Relaxed point defects in CuGaAl2S5 (C2)

Each is one defect in a periodic cell, named by the atoms that it adds and removes. Nearby atoms may have rearranged, and its site needn't be the most stable one. Unless it was free, the lattice is the bulk crystal's, which may come from another functional.

One interstitial Ga atom (Al12Cu6Ga7S30, charge +2, atomic moments summing to 0.7 μB), relaxed in r2SCAN:
55
Lattice="5.8897 -7.9252 0.0007 5.8897 7.9252 0.0007 -0.1008 0 11.6825" pbc="T T T"
S 7.65 4.028 0.519
S 7.62 -1.245 0.596
S 1.728 1.393 0.591
Ga 3.579 0.142 1.141
Ga 9.441 -2.504 1.21
Ga 9.488 2.78 1.159
S 5.34 -3.874 1.698
S 5.321 1.405 1.7
S 5.33 6.676 1.711
Al 7.037 5.364 2.256
Al 6.972 -5.235 2.383
Al 6.968 0.048 2.384
S 2.914 -1.23 2.913
S 8.815 1.39 2.903
S 8.781 -3.869 2.968
Cu 4.718 -2.621 3.493
Cu 10.652 0.066 3.463
Cu 4.61 2.602 3.517
S 6.524 3.895 3.878
S 6.448 -6.497 4.129
S 6.401 -1.204 4.116
Al 8.087 -2.5 4.737
Al 2.341 0.225 4.666
Al 8.302 2.737 4.743
S 4.117 -3.892 5.286
S 9.853 -1.128 5.261
S 4.124 1.372 5.348
Ga 5.779 5.272 5.803
S 7.496 1.386 6.322
S 7.529 -3.882 6.379
S 1.739 -1.179 6.388
Al 3.529 -2.519 6.926
Al 3.342 2.742 6.923
Al 9.274 0.241 7.008
S 5.181 -6.499 7.539
S 5.207 -1.209 7.544
S 5.125 3.916 7.774
Cu 6.898 -2.617 8.165
Cu 0.986 0.054 8.177
Cu 7.003 2.605 8.166
S 2.85 -3.882 8.702
S 8.707 -1.231 8.747
S 2.811 1.392 8.757
Al 4.665 -5.236 9.285
Al 4.656 0.048 9.278
Al 4.6 5.379 9.401
S 6.295 -3.872 9.968
S 6.302 1.401 9.97
S 6.31 6.685 9.955
Ga 2.19 -2.507 10.451
Ga 8.051 0.144 10.521
Ga 2.143 2.778 10.508
S 4.01 -1.246 11.067
S 9.901 1.395 11.075
S 3.979 4.038 11.133

One interstitial Al atom (Al13Cu6Ga6S30, charge +3), relaxed in r2SCAN:
55
Lattice="5.8897 -7.9252 0.0007 5.8897 7.9252 0.0007 -0.1008 0 11.6825" pbc="T T T"
S 7.614 -1.262 0.586
S 1.733 1.373 0.582
S 7.622 4.007 0.614
Ga 9.455 -2.524 1.138
Ga 3.595 0.144 1.145
Ga 9.498 2.763 1.167
S 5.342 -3.884 1.7
S 5.349 1.393 1.723
S 5.316 6.671 1.707
Al 7.019 5.393 2.317
Al 6.972 -5.253 2.364
Al 6.988 0.021 2.39
S 8.812 -3.906 2.906
S 2.946 -1.251 2.926
S 8.796 1.41 2.942
Cu 4.761 -2.646 3.521
Cu 10.645 0.062 3.467
Cu 4.641 2.578 3.542
S 6.442 -6.499 4.127
S 6.461 -1.234 4.135
S 6.442 4.001 4.098
Al 2.317 0.198 4.636
Al 8.111 -2.59 4.694
Al 8.299 2.707 4.812
S 4.118 -3.917 5.301
S 9.956 -1.248 5.273
S 4.124 1.289 5.335
Al 5.826 5.36 5.835
S 7.527 1.289 6.336
S 7.532 -3.916 6.369
S 1.695 -1.249 6.398
Al 3.353 2.71 6.859
Al 3.54 -2.591 6.978
Al 9.333 0.198 7.036
S 5.212 -6.505 7.548
S 5.187 -1.232 7.538
S 5.21 4.001 7.573
Cu 6.887 -2.639 8.148
Cu 7.02 2.579 8.135
Cu 1.018 0.058 8.202
S 8.705 -1.252 8.744
S 2.856 1.412 8.731
S 2.841 -3.907 8.766
Al 4.679 -5.257 9.309
Al 4.662 0.023 9.285
Al 4.631 5.39 9.357
S 6.304 1.394 9.948
S 6.305 -3.882 9.969
S 6.335 6.669 9.963
Ga 2.199 -2.524 10.533
Ga 8.058 0.144 10.527
Ga 2.148 2.766 10.503
S 4.039 -1.263 11.088
S 9.92 1.369 11.091
S 4.028 4.003 11.059

S in place of one Cu atom (Al12Cu5Ga6S31, charge +1), relaxed in r2SCAN:
54
Lattice="5.8897 -7.9252 0.0007 5.8897 7.9252 0.0007 -0.1008 0 11.6825" pbc="T T T"
S 7.669 -1.21 0.606
S 1.784 1.421 0.605
S 7.691 4.088 0.594
Ga 9.491 -2.492 1.195
Ga 3.623 0.165 1.199
Ga 9.514 2.797 1.216
S 5.374 -3.858 1.726
S 5.375 1.426 1.723
S 5.366 6.701 1.718
Al 7.021 -5.212 2.408
Al 7.014 0.068 2.416
Al 7.027 5.367 2.412
S 8.834 -3.859 2.947
S 2.968 -1.219 2.948
S 8.833 1.43 2.954
Cu 10.626 0.042 3.528
Cu 4.719 2.659 3.537
Cu 4.755 -2.643 3.562
S 6.485 -6.512 4.115
S 6.473 -1.23 4.117
S 6.472 4.042 4.079
Al 2.377 0.23 4.73
Al 8.22 -2.462 4.762
Al 8.216 2.834 4.768
S 10.006 -1.237 5.31
S 4.155 1.396 5.344
S 4.156 -3.938 5.357
S 1.696 -1.4 6.163
S 7.506 1.419 6.347
S 7.58 -3.887 6.356
Al 3.536 -2.465 6.914
Al 9.235 0.144 6.867
Al 3.505 2.864 6.91
S 5.114 -6.462 7.522
S 5.257 4.112 7.545
S 5.231 -1.204 7.581
S 0.436 -0.396 8.038
Cu 6.954 -2.615 8.135
Cu 6.948 2.692 8.151
S 2.86 -3.835 8.737
S 8.727 -1.202 8.737
S 2.966 1.513 8.735
Al 4.704 0.135 9.266
Al 4.6 5.316 9.261
Al 4.673 -5.156 9.35
S 6.355 -3.86 9.966
S 6.361 1.454 9.977
S 6.226 6.641 10.157
Ga 2.282 -2.482 10.527
Ga 8.08 0.157 10.51
Ga 2.216 2.769 10.493
S 4.057 -1.177 11.074
S 9.926 1.43 11.09
S 4.01 4.064 11.094

S in place of one Ga atom (Al12Cu6Ga5S31, charge +1), loosely relaxed in r2SCAN:
54
Lattice="5.8897 -7.9252 0.0007 5.8897 7.9252 0.0007 -0.1008 0 11.6825" pbc="T T T"
S 7.676 -1.221 0.61
S 7.664 4.081 0.598
S 1.629 1.371 0.704
Ga 9.553 -2.465 1.173
Ga 3.57 0.198 1.168
Ga 9.48 2.802 1.201
S 5.356 -3.863 1.717
S 5.356 1.425 1.723
S 5.382 6.754 1.772
Al 7 0.054 2.414
Al 7.032 5.38 2.4
Al 7.005 -5.188 2.464
S 8.837 -3.834 2.947
S 2.957 -1.201 2.934
S 8.819 1.418 2.943
Cu 4.735 -2.602 3.533
Cu 4.763 2.689 3.538
Cu 10.645 0.061 3.593
S 6.473 -1.232 4.132
S 6.494 4.069 4.095
S 6.48 -6.486 4.178
Al 8.229 -2.459 4.777
Al 2.358 0.191 4.755
Al 8.229 2.821 4.762
S 4.153 -3.92 5.299
S 10.026 -1.264 5.339
S 4.18 1.367 5.28
S 1.679 -1.304 6.286
S 7.589 -3.928 6.362
S 7.565 1.393 6.351
Al 3.482 -2.487 6.867
Al 9.347 0.175 6.898
Al 3.515 2.785 6.893
S 5.22 -6.539 7.572
S 5.255 -1.328 7.601
S 5.224 4.061 7.581
Cu 1.15 -0.042 8.077
Cu 6.949 2.666 8.137
Cu 6.985 -2.676 8.171
S 2.897 1.304 8.535
S 2.82 -3.841 8.714
S 8.758 -1.236 8.74
Al 4.521 -5.292 9.229
Al 4.664 0.075 9.224
Al 4.709 5.35 9.311
S 6.359 6.739 9.928
S 6.159 -3.796 9.984
S 6.314 1.41 9.951
Ga 2.195 -2.466 10.507
Ga 8.052 0.128 10.494
S 7.708 -4.922 10.596
S 4.011 -1.172 11.072
S 9.88 1.421 11.088
S 4.21 4.137 11.149

S in place of one Al atom (Al11Cu6Ga6S31, charge +1), loosely relaxed in r2SCAN:
54
Lattice="5.8897 -7.9252 0.0007 5.8897 7.9252 0.0007 -0.1008 0 11.6825" pbc="T T T"
S 7.686 -1.2 0.573
S 7.649 4.05 0.645
S 1.731 1.38 0.699
Ga 9.533 -2.478 1.113
Ga 3.585 0.117 1.216
Ga 9.51 2.806 1.186
S 5.376 -3.86 1.736
S 5.337 1.433 1.702
S 5.385 6.709 1.722
Al 7.016 -5.199 2.439
Al 7.027 0.117 2.357
Al 7.04 5.377 2.435
S 8.845 -3.805 2.902
S 8.847 1.44 2.941
S 2.951 -1.171 3.039
Cu 4.741 -2.61 3.544
Cu 10.67 0.07 3.52
Cu 4.773 2.705 3.494
S 6.455 -1.157 4.074
S 6.511 4.069 4.131
S 6.47 -6.436 4.19
Al 8.293 -2.281 4.587
Al 2.296 0.238 4.826
Al 8.265 2.833 4.772
S 4.164 -3.883 5.347
S 10.077 -1.212 5.314
S 4.103 1.667 5.356
S 7.587 -3.725 6.221
S 7.56 1.393 6.333
S 1.701 -1.224 6.377
S 3.305 3.009 6.816
Al 3.471 -2.465 6.93
Al 9.363 0.204 6.898
S 5.149 4.057 7.403
S 5.225 -6.521 7.569
S 5.211 -1.25 7.618
Cu 6.944 -2.653 8.093
Cu 6.843 2.692 8.088
Cu 1.014 -0.017 8.183
S 8.739 -1.222 8.703
S 8.695 4.038 8.725
S 2.811 1.105 9.035
Al 4.669 -5.222 9.26
Al 4.584 5.277 9.264
Al 4.664 -0.049 9.427
S 6.374 -3.931 9.918
S 6.317 1.388 9.947
S 6.267 6.562 9.918
Ga 2.182 -2.533 10.528
Ga 8.098 0.167 10.474
Ga 2.169 2.632 10.527
S 9.921 1.435 11.076
S 3.985 4.001 11.053
S 4.062 -1.375 11.229

Cu in place of one S atom (Al12Cu7Ga6S29, charge +1), loosely relaxed in r2SCAN:
54
Lattice="5.8897 -7.9252 0.0007 5.8897 7.9252 0.0007 -0.1008 0 11.6825" pbc="T T T"
S 7.655 -1.207 0.562
S 1.783 1.418 0.585
S 7.64 4.07 0.69
Ga 9.51 -2.499 1.071
Ga 3.587 0.135 1.225
Ga 9.477 2.779 1.243
S 5.372 1.377 1.733
S 5.349 -3.885 1.756
S 5.339 6.688 1.766
Al 7.017 -5.235 2.399
Al 7.019 0.021 2.415
Al 6.981 5.365 2.489
S 8.851 -3.875 2.885
S 2.92 -1.227 3.015
S 8.804 1.407 3.016
Cu 4.692 2.609 3.545
Cu 4.742 -2.626 3.571
Cu 10.647 0.007 3.599
S 6.476 -6.498 4.144
S 6.522 -1.273 4.142
S 6.395 4.043 4.247
Al 8.258 -2.53 4.751
Al 2.309 0.189 4.822
Al 8.212 2.799 4.84
S 4.186 1.299 5.337
S 4.099 -3.897 5.357
S 10.043 -1.287 5.427
S 7.781 -3.938 6.413
S 1.609 -1.296 6.436
S 7.5 1.459 6.46
Cu 5.568 4.932 6.47
Al 3.789 2.872 6.895
Al 3.437 -2.517 6.98
Al 9.3 0.212 7.007
S 5.191 -6.502 7.594
S 5.189 -1.298 7.599
Cu 6.358 3.051 7.967
Cu 6.981 -2.653 8.131
Cu 1.094 0.101 8.197
S 8.779 -1.258 8.722
S 2.926 1.468 8.682
S 8.626 4.03 8.769
Al 4.833 5.225 9.001
Al 4.635 -5.209 9.299
Al 4.65 0.039 9.279
S 6.302 1.445 9.829
S 6.31 6.661 9.929
S 6.31 -3.876 9.957
Ga 8.074 0.169 10.449
Ga 2.197 2.786 10.457
Ga 2.177 -2.492 10.55
S 4.045 4.068 10.94
S 4.012 -1.225 11.112
S 9.88 1.437 11.107

Cu in place of one S atom (Al12Cu7Ga6S29, charge -1), loosely relaxed in r2SCAN:
54
Lattice="5.8897 -7.9252 0.0007 5.8897 7.9252 0.0007 -0.1008 0 11.6825" pbc="T T T"
Cu 5.796 2.887 0.159
S 1.943 1.775 0.442
S 7.763 -1.264 0.567
S 7.716 4.116 0.65
Ga 4.374 4.682 1.018
Ga 3.488 0.275 1.121
Ga 9.552 2.763 1.207
S 5.344 -3.826 1.741
S 5.367 1.34 1.816
S 5.385 6.665 1.751
Al 7.074 -5.139 2.349
Al 7.1 -0.064 2.322
Al 7.058 5.464 2.482
S 2.979 -1.126 2.935
S 8.819 1.418 2.94
S 8.81 -3.798 2.961
Cu 4.738 -2.568 3.549
Cu 10.613 -0.005 3.535
Cu 4.67 2.749 3.551
S 6.464 -6.492 4.005
S 6.484 -1.196 4.118
S 6.479 4.064 4.094
Al 8.223 -2.45 4.762
Al 2.291 0.236 4.758
Al 8.214 2.834 4.76
S 4.085 -3.839 5.327
S 4.094 1.404 5.31
S 9.988 -1.218 5.359
S 1.598 -1.195 6.342
S 7.512 1.428 6.344
S 7.501 -3.852 6.354
Al 3.389 -2.397 6.891
Al 9.288 0.205 6.929
Al 3.365 2.795 6.888
S 5.14 -6.484 7.579
S 5.11 -1.144 7.574
S 5.098 4.036 7.562
Cu 6.835 -2.568 8.136
Cu 6.895 2.735 8.098
Cu 0.896 -0.037 8.21
S 2.779 -3.813 8.705
S 8.607 -1.139 8.729
S 2.693 1.458 8.705
Al 4.491 0.165 9.247
Al 4.629 -5.156 9.271
Al 4.291 5.096 9.345
S 6.036 6.515 9.94
S 6.189 -3.768 9.974
S 6.2 1.519 9.973
Ga 2.469 3.399 10.209
Ga 2.041 -2.457 10.442
Ga 7.962 0.144 10.563
S 3.86 -1.147 11.041
S 9.816 1.467 11.044

Cu in place of one S atom (Al12Cu7Ga6S29, charge -3), loosely relaxed in r2SCAN:
54
Lattice="5.8897 -7.9252 0.0007 5.8897 7.9252 0.0007 -0.1008 0 11.6825" pbc="T T T"
S 7.744 -1.214 0.605
S 7.697 4.164 0.616
S 1.551 1.301 0.758
Ga 3.989 5.001 0.875
Ga 3.478 0.227 1.198
Ga 9.482 2.808 1.22
S 5.325 1.405 1.709
S 5.353 -3.9 1.812
S 5.347 6.703 1.85
Al 7.012 0.007 2.335
Al 7.012 5.437 2.442
Al 7.019 -5.258 2.518
S 8.737 -3.858 3.046
S 2.976 -1.202 2.981
S 8.795 1.429 2.967
Cu 4.662 2.697 3.496
Cu 4.732 -2.6 3.585
Cu 10.607 0.061 3.606
S 6.455 -1.187 4.124
S 6.49 4.01 4.051
S 6.444 -6.503 4.261
Al 8.179 -2.478 4.787
Al 2.333 0.192 4.788
Al 8.213 2.811 4.798
S 4.131 1.383 5.292
S 4.12 -3.902 5.362
S 9.928 -1.208 5.362
S 1.677 -1.33 6.27
S 7.547 -3.855 6.424
S 7.541 1.404 6.397
Al 3.48 -2.451 6.944
Al 3.485 2.846 6.879
Al 9.283 0.136 7.023
S 5.248 4.158 7.278
S 5.143 -6.519 7.605
S 5.216 -1.234 7.652
Cu 1.058 0.028 7.979
Cu 6.866 2.771 8.101
Cu 6.972 -2.626 8.269
S 2.785 1.399 8.535
S 2.874 -3.853 8.748
S 8.755 -1.232 8.823
Al 4.555 0.197 9.225
Al 4.721 -5.201 9.335
Al 4.855 5.067 9.333
S 6.378 6.743 9.802
S 6.375 -3.946 10.045
S 6.161 1.616 9.986
Ga 2.19 -2.413 10.465
Ga 7.934 0.166 10.508
Ga 2.471 2.833 10.677
Cu 4.663 3.436 10.944
S 3.992 -1.104 11.074
S 9.811 1.474 11.091

Cu in place of one S atom (Al12Cu7Ga6S29, charge -2, atomic moments summing to 0.5 μB), loosely relaxed in r2SCAN:
54
Lattice="5.8897 -7.9252 0.0007 5.8897 7.9252 0.0007 -0.1008 0 11.6825" pbc="T T T"
Cu 5.779 2.907 0.164
S 1.864 1.664 0.48
S 7.698 -1.237 0.583
S 7.746 4.113 0.644
Ga 4.449 4.898 0.642
Ga 3.491 0.258 1.133
Ga 9.565 2.764 1.2
S 5.44 6.727 1.74
S 5.375 -3.858 1.755
S 5.342 1.375 1.829
Al 7.066 -0.025 2.327
Al 7.127 -5.147 2.365
Al 7.048 5.452 2.466
S 8.857 -3.753 2.84
S 8.819 1.429 2.95
S 2.992 -1.143 2.951
Cu 4.755 -2.576 3.545
Cu 10.627 0.014 3.539
Cu 4.636 2.773 3.562
S 6.487 -6.479 4.035
S 6.492 -1.198 4.117
S 6.477 4.062 4.093
Al 8.244 -2.487 4.686
Al 2.319 0.245 4.765
Al 8.21 2.838 4.763
S 4.093 -3.848 5.328
S 9.972 -1.221 5.342
S 4.105 1.444 5.336
S 7.52 -3.845 6.328
S 1.602 -1.228 6.294
S 7.506 1.438 6.356
Al 3.388 -2.412 6.896
Al 9.255 0.162 6.944
Al 3.375 2.823 6.944
S 5.119 -6.528 7.562
S 5.112 -1.162 7.57
S 5.03 4.081 7.77
Cu 6.833 -2.598 8.133
Cu 6.848 2.745 8.105
Cu 0.916 -0.067 8.155
S 2.677 1.393 8.661
S 8.652 4.098 8.695
S 8.585 -1.156 8.757
Al 4.595 -5.191 9.245
Al 4.487 0.157 9.237
Al 4.255 5.135 9.647
S 6.145 -3.824 9.944
S 6.142 6.578 9.929
S 6.184 1.512 9.976
Ga 2.438 3.303 10.253
Ga 2.092 -2.435 10.442
Ga 7.932 0.142 10.566
S 9.802 1.455 11.038
S 3.93 -1.153 11.058

Cu in place of one Ga atom (Al12Cu7Ga5S30, charge -2), relaxed in r2SCAN:
54
Lattice="5.8897 -7.9252 0.0007 5.8897 7.9252 0.0007 -0.1008 0 11.6825" pbc="T T T"
S 7.701 -1.208 0.603
S 1.769 1.436 0.595
S 7.695 4.09 0.6
Ga 9.552 -2.534 1.127
Ga 3.526 0.202 1.17
Ga 9.513 2.785 1.174
S 5.362 1.382 1.726
S 5.371 -3.904 1.768
S 5.373 6.702 1.76
Al 7.055 -5.282 2.37
Al 7.017 0.048 2.394
Al 7.035 5.366 2.409
S 8.83 -3.849 2.938
S 8.823 1.425 2.947
S 2.949 -1.218 2.963
Cu 4.728 -2.622 3.548
Cu 4.719 2.671 3.513
Cu 10.638 0.056 3.553
S 6.487 -6.497 4.142
S 6.488 -1.245 4.104
S 6.486 4.033 4.086
Al 8.241 -2.476 4.771
Al 2.341 0.189 4.781
Al 8.23 2.82 4.777
S 4.119 -3.895 5.342
S 10.005 -1.229 5.33
S 4.119 1.413 5.316
S 1.656 -1.263 6.328
S 7.572 -3.875 6.362
S 7.56 1.392 6.356
Al 3.449 -2.447 6.917
Al 9.347 0.179 6.942
Al 3.435 2.784 6.973
S 5.196 -6.525 7.596
S 5.191 -1.219 7.551
S 5.183 4.068 7.568
Cu 1.102 0.049 8.127
Cu 6.924 2.689 8.135
Cu 6.894 -2.643 8.173
S 2.834 -3.856 8.716
S 8.737 -1.24 8.732
S 2.851 1.446 8.734
Al 4.597 0.108 9.225
Al 4.733 -5.142 9.279
Al 4.662 5.304 9.341
S 6.312 1.395 9.93
S 6.331 6.699 9.923
S 6.297 -3.849 9.996
Ga 2.204 -2.467 10.469
Ga 8.067 0.138 10.469
Cu 2.19 2.784 10.499
S 4.006 -1.181 11.075
S 9.881 1.442 11.056
S 4.023 4.06 11.084

Cu in place of one Ga atom (Al12Cu7Ga5S30, charge -1, atomic moments summing to 0.9 μB), relaxed in r2SCAN:
54
Lattice="5.8897 -7.9252 0.0007 5.8897 7.9252 0.0007 -0.1008 0 11.6825" pbc="T T T"
S 7.695 -1.213 0.611
S 1.751 1.455 0.568
S 7.673 4.082 0.6
Ga 9.551 -2.526 1.131
Ga 3.532 0.217 1.157
Ga 9.494 2.789 1.183
S 5.358 -3.889 1.747
S 5.358 1.399 1.724
S 5.373 6.709 1.749
Al 7.045 -5.254 2.36
Al 7.006 0.053 2.398
Al 7.028 5.365 2.408
S 8.833 -3.853 2.938
S 2.945 -1.205 2.94
S 8.819 1.422 2.948
Cu 4.721 -2.613 3.54
Cu 4.722 2.67 3.527
Cu 10.64 0.052 3.553
S 6.492 -6.495 4.12
S 6.486 -1.249 4.109
S 6.481 4.047 4.099
Al 8.245 -2.474 4.764
Al 2.348 0.192 4.764
Al 8.222 2.82 4.772
S 4.124 -3.899 5.326
S 10.017 -1.239 5.326
S 4.14 1.391 5.324
S 1.673 -1.244 6.341
S 7.583 -3.897 6.36
S 7.562 1.391 6.357
Al 3.441 -2.473 6.908
Al 9.355 0.185 6.922
Al 3.473 2.784 6.96
S 5.202 -6.509 7.589
S 5.206 -1.275 7.598
S 5.204 4.076 7.562
Cu 1.103 0.06 8.134
Cu 6.926 2.681 8.137
Cu 6.91 -2.687 8.193
S 2.826 -3.857 8.721
S 8.753 -1.227 8.738
S 2.87 1.434 8.728
Al 4.684 -5.17 9.285
Al 4.619 0.097 9.26
Al 4.679 5.308 9.333
S 6.323 1.396 9.938
S 6.334 6.704 9.929
S 6.26 -3.832 10.019
Ga 2.197 -2.473 10.486
Ga 8.071 0.138 10.49
Cu 2.147 2.811 10.455
S 4.007 -1.192 11.086
S 9.893 1.435 11.073
S 4.011 4.069 11.073

Cu in place of one Al atom (Al11Cu7Ga6S30, charge -2), relaxed in r2SCAN:
54
Lattice="5.8897 -7.9252 0.0007 5.8897 7.9252 0.0007 -0.1008 0 11.6825" pbc="T T T"
S 7.694 -1.191 0.584
S 1.8 1.437 0.594
S 7.651 4.059 0.614
Ga 3.603 0.069 1.128
Ga 9.478 -2.505 1.171
Ga 9.483 2.786 1.177
S 5.357 -3.893 1.745
S 5.326 1.376 1.741
S 5.355 6.664 1.746
Al 7.024 -5.24 2.392
Al 7.007 0.057 2.38
Al 7.027 5.332 2.421
S 8.819 -3.859 2.949
S 8.811 1.426 2.948
S 2.917 -1.22 2.974
Cu 4.716 -2.616 3.542
Cu 10.606 0.032 3.536
Cu 4.708 2.655 3.539
S 6.478 -6.532 4.098
S 6.482 -1.242 4.084
S 6.459 4.035 4.111
Al 8.217 -2.463 4.79
Al 2.332 0.17 4.808
Al 8.216 2.83 4.795
S 4.108 -3.895 5.324
S 9.995 -1.232 5.335
S 4.105 1.397 5.334
S 7.574 -3.906 6.346
S 1.673 -1.267 6.369
S 7.539 1.402 6.36
Al 3.551 -2.395 6.929
Al 9.313 0.186 6.937
Al 3.437 2.778 6.981
S 5.249 -1.199 7.52
S 5.172 -6.514 7.593
S 5.201 4.035 7.578
Cu 6.899 -2.609 8.105
Cu 1.069 0.062 8.14
Cu 6.969 2.661 8.195
S 2.862 -3.826 8.73
S 8.744 -1.224 8.738
S 2.848 1.416 8.734
Al 4.656 -5.171 9.276
Cu 4.688 0.06 9.302
Al 4.671 5.348 9.266
S 6.325 6.681 9.946
S 6.313 -3.841 9.955
S 6.341 1.466 10
Ga 2.169 2.762 10.401
Ga 2.239 -2.452 10.514
Ga 8.047 0.235 10.451
S 4.029 -1.238 11.083
S 9.951 1.439 11.088
S 3.991 4.072 11.067

Cu in place of one Al atom (Al11Cu7Ga6S30, charge -1, atomic moments summing to 0.8 μB), loosely relaxed in r2SCAN:
54
Lattice="5.8897 -7.9252 0.0007 5.8897 7.9252 0.0007 -0.1008 0 11.6825" pbc="T T T"
S 7.681 -1.199 0.597
S 1.796 1.437 0.585
S 7.664 4.071 0.607
Ga 3.61 0.095 1.128
Ga 9.486 -2.498 1.182
Ga 9.489 2.792 1.185
S 5.363 -3.88 1.734
S 5.339 1.389 1.735
S 5.357 6.681 1.737
Al 7.022 -5.237 2.389
Al 7.004 0.059 2.397
Al 7.02 5.34 2.414
S 8.819 -3.862 2.95
S 2.926 -1.218 2.951
S 8.813 1.424 2.951
Cu 4.715 -2.619 3.54
Cu 10.608 0.031 3.538
Cu 4.71 2.651 3.545
S 6.473 -6.522 4.099
S 6.474 -1.243 4.101
S 6.458 4.039 4.107
Al 8.224 -2.46 4.779
Al 2.33 0.176 4.781
Al 8.207 2.822 4.781
S 4.112 -3.908 5.316
S 10.003 -1.24 5.335
S 4.111 1.386 5.34
S 7.568 -3.904 6.345
S 1.662 -1.258 6.351
S 7.536 1.391 6.364
Al 3.489 -2.436 6.894
Al 9.328 0.185 6.926
Al 3.439 2.781 6.973
S 5.182 -6.51 7.58
S 5.192 -1.236 7.599
S 5.197 4.047 7.577
Cu 6.856 -2.617 8.088
Cu 1.07 0.06 8.133
Cu 6.96 2.67 8.18
S 2.859 -3.836 8.735
S 8.731 -1.215 8.734
S 2.85 1.418 8.727
Al 4.659 -5.195 9.275
Cu 4.735 0.083 9.345
Al 4.664 5.355 9.274
S 6.321 -3.858 9.949
S 6.326 6.689 9.94
S 6.367 1.488 10.01
Ga 2.191 2.76 10.413
Ga 2.23 -2.447 10.512
Ga 8.067 0.209 10.482
S 4.053 -1.247 11.082
S 9.949 1.436 11.094
S 3.998 4.077 11.076

Ga in place of one S atom (Al12Cu6Ga7S29, charge +1), loosely relaxed in r2SCAN:
54
Lattice="5.8897 -7.9252 0.0007 5.8897 7.9252 0.0007 -0.1008 0 11.6825" pbc="T T T"
S 1.889 1.567 0.535
S 7.645 -1.23 0.731
S 7.608 4.06 0.683
Ga 9.761 -2.355 0.964
Ga 3.592 0.194 1.188
Ga 9.487 2.777 1.28
S 5.351 -3.868 1.777
S 5.376 1.391 1.803
S 5.473 6.823 1.953
Al 7.104 -5.153 2.367
Al 7.012 0.031 2.499
Al 7.036 5.363 2.506
S 8.917 -3.781 2.89
S 3 -1.234 2.979
S 8.836 1.393 3.063
Cu 4.811 -2.63 3.618
Cu 4.7 2.687 3.581
Cu 10.672 0.088 3.762
S 6.529 -6.41 4.144
S 6.549 -1.253 4.246
S 6.464 4.048 4.218
Al 2.337 0.21 4.654
Al 8.266 -2.577 4.761
Al 8.203 2.78 4.849
S 4.144 1.298 5.32
S 4.117 -3.944 5.366
S 10.068 -1.255 5.605
S 7.576 -3.897 6.408
S 1.731 -1.29 6.397
S 7.452 1.332 6.395
Al 3.37 2.673 6.868
Al 3.536 -2.607 7.022
Al 9.157 0.172 7.182
Al 5.656 5.857 7.245
S 5.075 -6.522 7.63
S 5.172 -1.243 7.581
S 5.057 3.831 7.862
Cu 6.865 -2.646 8.209
Cu 0.914 0.071 8.151
Cu 6.955 2.567 8.211
S 2.757 1.316 8.688
S 8.694 3.981 8.789
S 8.608 -1.281 8.942
Al 4.58 0.016 9.299
Al 4.622 -5.275 9.419
S 6.097 6.358 9.676
S 6.224 -3.904 10.015
S 6.182 1.403 10.035
Ga 3.994 4.85 10.231
Ga 2.343 2.99 10.328
Ga 2.085 -2.544 10.515
Ga 7.919 0.135 10.644
S 3.899 -1.247 11.096
S 9.815 1.371 11.185

Ga in place of one S atom (Al12Cu6Ga7S29, charge +3), loosely relaxed in r2SCAN:
54
Lattice="5.8897 -7.9252 0.0007 5.8897 7.9252 0.0007 -0.1008 0 11.6825" pbc="T T T"
S 7.653 -1.246 0.597
S 1.78 1.419 0.594
S 7.616 4.018 0.671
Ga 9.519 -2.494 1.105
Ga 3.604 0.147 1.188
Ga 9.493 2.786 1.238
S 5.357 -3.871 1.744
S 5.35 1.404 1.769
S 5.357 6.689 1.754
Al 7.003 -5.231 2.391
Al 7.007 0.039 2.408
Al 6.96 5.323 2.458
S 8.848 -3.881 2.903
S 2.933 -1.307 2.928
S 8.794 1.429 2.998
Cu 10.647 0.067 3.519
Cu 4.778 -2.661 3.578
Cu 4.676 2.628 3.578
S 6.482 -1.234 4.141
S 6.48 -6.5 4.154
S 6.37 4.056 4.304
Al 2.288 0.077 4.626
Al 8.208 -2.508 4.676
Al 8.228 2.791 4.833
S 10.018 -1.224 5.329
S 4.077 1.253 5.31
S 4.11 -3.917 5.361
S 7.471 1.327 6.339
S 1.678 -1.259 6.428
S 7.649 -3.757 6.453
Ga 5.622 5.233 6.525
Al 2.843 2.337 6.726
Al 3.519 -2.533 6.988
Al 9.304 0.232 6.985
S 5.202 -1.2 7.545
S 5.196 -6.49 7.588
Cu 6.865 -2.569 8.248
Cu 1.044 0.077 8.189
Cu 7.333 2.388 8.268
S 8.725 -1.195 8.73
S 2.853 -3.865 8.802
S 2.871 1.416 8.79
Al 4.723 5.455 9.161
Al 4.695 0.016 9.309
Al 4.684 -5.236 9.353
S 6.311 -3.855 10.012
S 6.306 1.423 9.999
S 6.354 6.718 9.991
Ga 8.091 0.162 10.546
Ga 2.191 2.839 10.527
Ga 2.188 -2.503 10.598
S 4.082 4.083 10.943
S 4.04 -1.246 11.121
S 9.923 1.404 11.143
